Relaxed structures from a DFT study of SiI2CH3 adsorbed on Si-terminated C54-TiSi2(111)

They can include metastable forms and reference structures, such as a clean host or a free molecule. Learned potentials proposed many of the starting structures, and made any amorphous part.

A slab (CH3I2Si49Ti24), relaxed in rev-vdW-DF2 with the first 30 atoms held:
79
Lattice="11.8869 0 0 -3.2621 11.4608 0 0 0 25" pbc="T T F"
Si 0.07 2.651 6
Si 6.014 2.651 6
Si 2.945 6.471 6
Si 8.889 6.471 6
Si -0.123 10.292 6
Si 5.82 10.292 6
Si 3.042 1.896 6.934
Si 8.986 1.896 6.934
Si -0.026 5.716 6.934
Si 5.917 5.716 6.934
Si 2.849 9.536 6.934
Si 8.792 9.536 6.934
Ti 5.072 0.384 7.256
Ti 11.016 0.384 7.256
Ti 2.004 4.204 7.256
Ti 7.947 4.204 7.256
Ti -1.065 8.024 7.256
Ti 4.879 8.024 7.256
Ti -0.968 3.448 8.19
Ti 4.975 3.448 8.19
Ti 1.907 7.269 8.19
Ti 7.85 7.269 8.19
Ti -1.162 11.089 8.19
Ti 4.782 11.089 8.19
Si 1.062 1.936 8.512
Si 7.005 1.936 8.512
Si 3.937 5.757 8.512
Si 9.88 5.757 8.512
Si 0.868 9.577 8.512
Si 6.812 9.577 8.512
Si 0.915 5.044 9.437
Si 4 1.211 9.458
Si 9.934 1.202 9.456
Si 6.877 5.03 9.457
Si -2.144 8.851 9.458
Si 3.801 8.851 9.457
Si 2.918 3.451 9.735
Si 8.871 3.453 9.733
Si -0.15 7.285 9.725
Si 5.794 7.269 9.733
Si 2.732 11.097 9.739
Si 8.665 11.091 9.727
Si -0.049 2.726 10.545
Si 5.907 2.699 10.532
Si 8.766 6.525 10.539
Si -0.238 10.334 10.541
Si 5.689 10.334 10.544
Si 2.814 6.524 10.554
Ti 1.988 1.171 11.099
Ti 7.943 1.187 11.148
Ti -1.081 5.019 11.121
Ti 4.871 4.999 11.122
Ti 1.798 8.828 11.117
Ti 7.74 8.823 11.127
Ti 4.934 0.449 11.903
Ti 10.871 0.429 11.902
Ti 1.856 4.252 11.936
Ti 7.823 4.265 11.896
Ti -1.194 8.081 11.902
Ti 4.723 8.072 11.899
Si 0.801 6.585 12.219
Si -2.315 10.38 12.24
Si 3.781 2.731 12.272
Si 9.809 2.758 12.252
Si 6.687 6.563 12.262
Si 3.618 10.382 12.268
Si 0.272 2.49 12.901
Si 6.109 2.647 12.894
Si 9.027 6.427 12.898
Si 5.952 10.233 12.905
Si 0.01 10.267 12.905
Si 3.173 6.312 12.957
Si 1.941 4.04 14.508
H -0.367 4.486 15.332
H 0.609 5.983 15.329
I 2.036 1.742 15.642
C 0.624 4.908 15.565
I 4.041 5.231 15.619
H 0.831 4.778 16.636

A slab (CH3I2Si49Ti24), relaxed in rev-vdW-DF2 with the first 30 atoms held:
79
Lattice="11.8869 0 0 -3.2621 11.4608 0 0 0 25" pbc="T T F"
Si 0.07 2.651 6
Si 6.014 2.651 6
Si 2.945 6.471 6
Si 8.889 6.471 6
Si -0.123 10.292 6
Si 5.82 10.292 6
Si 3.042 1.896 6.934
Si 8.986 1.896 6.934
Si -0.026 5.716 6.934
Si 5.917 5.716 6.934
Si 2.849 9.536 6.934
Si 8.792 9.536 6.934
Ti 5.072 0.384 7.256
Ti 11.016 0.384 7.256
Ti 2.004 4.204 7.256
Ti 7.947 4.204 7.256
Ti -1.065 8.024 7.256
Ti 4.879 8.024 7.256
Ti -0.968 3.448 8.19
Ti 4.975 3.448 8.19
Ti 1.907 7.269 8.19
Ti 7.85 7.269 8.19
Ti -1.162 11.089 8.19
Ti 4.782 11.089 8.19
Si 1.062 1.936 8.512
Si 7.005 1.936 8.512
Si 3.937 5.757 8.512
Si 9.88 5.757 8.512
Si 0.868 9.577 8.512
Si 6.812 9.577 8.512
Si 9.927 1.224 9.437
Si 4.002 1.21 9.458
Si 0.926 5.031 9.457
Si 6.868 5.031 9.458
Si 3.797 8.842 9.456
Si -2.137 8.851 9.458
Si 2.92 3.449 9.734
Si 8.863 3.465 9.725
Si -0.143 7.277 9.739
Si 5.791 7.271 9.727
Si 2.734 11.093 9.733
Si 8.667 11.092 9.735
Si 5.891 2.705 10.539
Si 2.814 6.514 10.544
Si 8.774 6.514 10.541
Si -0.23 10.34 10.532
Si 5.701 10.367 10.546
Si -0.062 2.704 10.554
Ti 1.996 1.179 11.122
Ti 7.93 1.199 11.12
Ti -1.077 5.008 11.117
Ti 4.865 5.003 11.127
Ti 1.806 8.828 11.148
Ti 7.738 8.812 11.098
Ti 4.949 0.445 11.896
Ti 10.867 0.431 11.936
Ti 1.848 4.253 11.899
Ti 7.817 4.261 11.902
Ti -1.202 8.09 11.903
Ti 4.735 8.07 11.902
Si 9.812 2.765 12.22
Si 6.697 6.56 12.24
Si 3.812 2.742 12.262
Si 0.743 6.562 12.268
Si -2.356 10.372 12.272
Si 3.673 10.399 12.252
Si 6.152 2.607 12.898
Si 3.077 6.413 12.905
Si 9.022 6.447 12.905
Si 6.024 10.129 12.902
Si -0.028 10.288 12.895
Si 0.297 2.493 12.956
Si 10.953 0.221 14.508
H 8.645 0.677 15.325
H 9.629 2.169 15.331
C 9.637 1.093 15.563
I 1.166 1.405 15.623
I 7.776 9.381 15.64
H 9.838 0.959 16.635

A slab (CH3I2Si49Ti24), relaxed in rev-vdW-DF2 with the first 30 atoms held:
79
Lattice="11.8869 0 0 -3.2621 11.4608 0 0 0 25" pbc="T T F"
Si 0.07 2.651 6
Si 6.014 2.651 6
Si 2.945 6.471 6
Si 8.889 6.471 6
Si -0.123 10.292 6
Si 5.82 10.292 6
Si 3.042 1.896 6.934
Si 8.986 1.896 6.934
Si -0.026 5.716 6.934
Si 5.917 5.716 6.934
Si 2.849 9.536 6.934
Si 8.792 9.536 6.934
Ti 5.072 0.384 7.256
Ti 11.016 0.384 7.256
Ti 2.004 4.204 7.256
Ti 7.947 4.204 7.256
Ti -1.065 8.024 7.256
Ti 4.879 8.024 7.256
Ti -0.968 3.448 8.19
Ti 4.975 3.448 8.19
Ti 1.907 7.269 8.19
Ti 7.85 7.269 8.19
Ti -1.162 11.089 8.19
Ti 4.782 11.089 8.19
Si 1.062 1.936 8.512
Si 7.005 1.936 8.512
Si 3.937 5.757 8.512
Si 9.88 5.757 8.512
Si 0.868 9.577 8.512
Si 6.812 9.577 8.512
Si -2.15 8.863 9.446
Si 3.992 1.215 9.464
Si 9.935 1.212 9.456
Si 0.92 5.037 9.472
Si 6.865 5.031 9.456
Si 3.799 8.852 9.464
Si 2.911 3.467 9.742
Si 8.862 3.46 9.737
Si -0.168 7.283 9.741
Si 5.801 7.277 9.728
Si 2.726 11.099 9.743
Si 8.665 11.097 9.728
Si -0.057 2.709 10.506
Si 5.908 2.713 10.544
Si 2.833 6.517 10.462
Si 8.771 6.525 10.534
Si -0.251 10.34 10.546
Si 5.701 10.344 10.543
Ti 1.979 1.19 11.135
Ti 7.934 1.183 11.132
Ti -1.073 5.004 11.14
Ti 4.863 5.014 11.137
Ti 7.742 8.827 11.115
Ti 1.783 8.799 11.178
Ti 4.935 0.44 11.905
Ti 10.854 0.447 11.891
Ti 7.79 4.278 11.895
Ti -1.242 8.109 11.879
Ti 4.775 8.128 11.875
Ti 1.879 4.268 11.992
Si 3.835 2.733 12.195
Si 9.723 2.757 12.272
Si 6.674 6.577 12.27
Si -2.332 10.402 12.258
Si 3.608 10.384 12.268
Si 0.615 6.533 12.575
Si 0.159 2.586 12.84
Si 3.032 6.557 12.765
Si 6.153 2.596 12.912
Si 9.007 6.439 12.889
Si 0.014 10.241 12.909
Si 5.953 10.265 12.909
Si 0.525 6.269 14.917
I 2.206 4.274 15.143
H 10.461 4.789 15.325
C -0.986 5.652 15.848
H -1.734 6.457 15.909
I 1.472 8.185 16.195
H -0.704 5.351 16.867

A slab (CH3I2Si49Ti24), relaxed in rev-vdW-DF2 with the first 30 atoms held:
79
Lattice="11.8869 0 0 -3.2621 11.4608 0 0 0 25" pbc="T T F"
Si 0.07 2.651 6
Si 6.014 2.651 6
Si 2.945 6.471 6
Si 8.889 6.471 6
Si -0.123 10.292 6
Si 5.82 10.292 6
Si 3.042 1.896 6.934
Si 8.986 1.896 6.934
Si -0.026 5.716 6.934
Si 5.917 5.716 6.934
Si 2.849 9.536 6.934
Si 8.792 9.536 6.934
Ti 5.072 0.384 7.256
Ti 11.016 0.384 7.256
Ti 2.004 4.204 7.256
Ti 7.947 4.204 7.256
Ti -1.065 8.024 7.256
Ti 4.879 8.024 7.256
Ti -0.968 3.448 8.19
Ti 4.975 3.448 8.19
Ti 1.907 7.269 8.19
Ti 7.85 7.269 8.19
Ti -1.162 11.089 8.19
Ti 4.782 11.089 8.19
Si 1.062 1.936 8.512
Si 7.005 1.936 8.512
Si 3.937 5.757 8.512
Si 9.88 5.757 8.512
Si 0.868 9.577 8.512
Si 6.812 9.577 8.512
Si 0.917 5.044 9.441
Si 3.998 1.21 9.458
Si 9.932 1.203 9.457
Si 6.876 5.034 9.456
Si -2.142 8.851 9.46
Si 3.799 8.851 9.456
Si 2.915 3.453 9.731
Si 8.87 3.455 9.736
Si -0.146 7.282 9.732
Si 5.795 7.273 9.732
Si 2.73 11.096 9.737
Si 8.665 11.09 9.732
Si -0.046 2.706 10.522
Si 5.908 2.707 10.533
Si 8.769 6.523 10.542
Si -0.24 10.335 10.543
Si 5.69 10.335 10.543
Si 2.809 6.528 10.553
Ti 1.986 1.167 11.105
Ti 7.935 1.184 11.14
Ti -1.072 5.005 11.14
Ti 4.869 5.007 11.121
Ti 1.795 8.829 11.117
Ti 7.742 8.825 11.126
Ti 4.934 0.448 11.902
Ti 10.87 0.444 11.904
Ti 1.873 4.252 11.944
Ti 7.799 4.275 11.891
Ti -1.194 8.079 11.903
Ti 4.722 8.078 11.896
Si 3.798 2.736 12.239
Si 9.744 2.757 12.263
Si 0.809 6.583 12.252
Si 6.687 6.574 12.265
Si -2.321 10.383 12.256
Si 3.616 10.383 12.27
Si 0.167 2.61 12.863
Si 6.124 2.628 12.897
Si 9.029 6.419 12.904
Si 5.952 10.241 12.903
Si 0.011 10.263 12.905
Si 3.164 6.326 12.968
Si 2.083 3.802 14.49
H 1.717 1.441 15.231
H 3.457 1.845 15.218
C 2.454 2.224 15.472
I 3.968 5.354 15.601
I 0.074 4.763 15.765
H 2.411 2.431 16.55

A slab (CH3I2Si49Ti24), relaxed in rev-vdW-DF2 with the first 30 atoms held:
79
Lattice="11.8869 0 0 -3.2621 11.4608 0 0 0 25" pbc="T T F"
Si 0.07 2.651 6
Si 6.014 2.651 6
Si 2.945 6.471 6
Si 8.889 6.471 6
Si -0.123 10.292 6
Si 5.82 10.292 6
Si 3.042 1.896 6.934
Si 8.986 1.896 6.934
Si -0.026 5.716 6.934
Si 5.917 5.716 6.934
Si 2.849 9.536 6.934
Si 8.792 9.536 6.934
Ti 5.072 0.384 7.256
Ti 11.016 0.384 7.256
Ti 2.004 4.204 7.256
Ti 7.947 4.204 7.256
Ti -1.065 8.024 7.256
Ti 4.879 8.024 7.256
Ti -0.968 3.448 8.19
Ti 4.975 3.448 8.19
Ti 1.907 7.269 8.19
Ti 7.85 7.269 8.19
Ti -1.162 11.089 8.19
Ti 4.782 11.089 8.19
Si 1.062 1.936 8.512
Si 7.005 1.936 8.512
Si 3.937 5.757 8.512
Si 9.88 5.757 8.512
Si 0.868 9.577 8.512
Si 6.812 9.577 8.512
Si -2.15 8.862 9.445
Si 3.992 1.214 9.464
Si 9.934 1.213 9.455
Si 0.92 5.037 9.472
Si 6.865 5.031 9.454
Si 3.799 8.85 9.467
Si 2.912 3.466 9.739
Si 8.862 3.46 9.734
Si -0.166 7.282 9.743
Si 5.801 7.278 9.727
Si 2.725 11.098 9.741
Si 8.666 11.097 9.729
Si -0.057 2.706 10.506
Si 5.909 2.714 10.544
Si 2.834 6.516 10.466
Si 8.765 6.529 10.543
Si -0.251 10.339 10.541
Si 5.701 10.344 10.543
Ti 1.981 1.189 11.139
Ti 7.934 1.183 11.131
Ti -1.075 5.001 11.134
Ti 4.868 5.017 11.141
Ti 7.74 8.83 11.107
Ti 1.78 8.799 11.181
Ti 4.94 0.438 11.906
Ti 10.851 0.45 11.891
Ti 7.792 4.278 11.891
Ti -1.246 8.107 11.878
Ti 4.781 8.118 11.88
Ti 1.88 4.265 11.983
Si 3.839 2.732 12.19
Si 9.724 2.757 12.264
Si 6.708 6.582 12.271
Si -2.343 10.401 12.26
Si 3.616 10.38 12.26
Si 0.589 6.511 12.606
Si 0.154 2.596 12.843
Si 3.02 6.556 12.768
Si 6.157 2.594 12.911
Si 9.053 6.399 12.914
Si -0.002 10.257 12.899
Si 5.961 10.258 12.909
Si 0.609 6.241 14.948
I 2.243 4.228 15.164
H 2.225 7.944 15.743
I -1.523 5.376 15.95
C 1.257 7.57 16.107
H 0.536 8.402 16.119
H 1.375 7.185 17.13
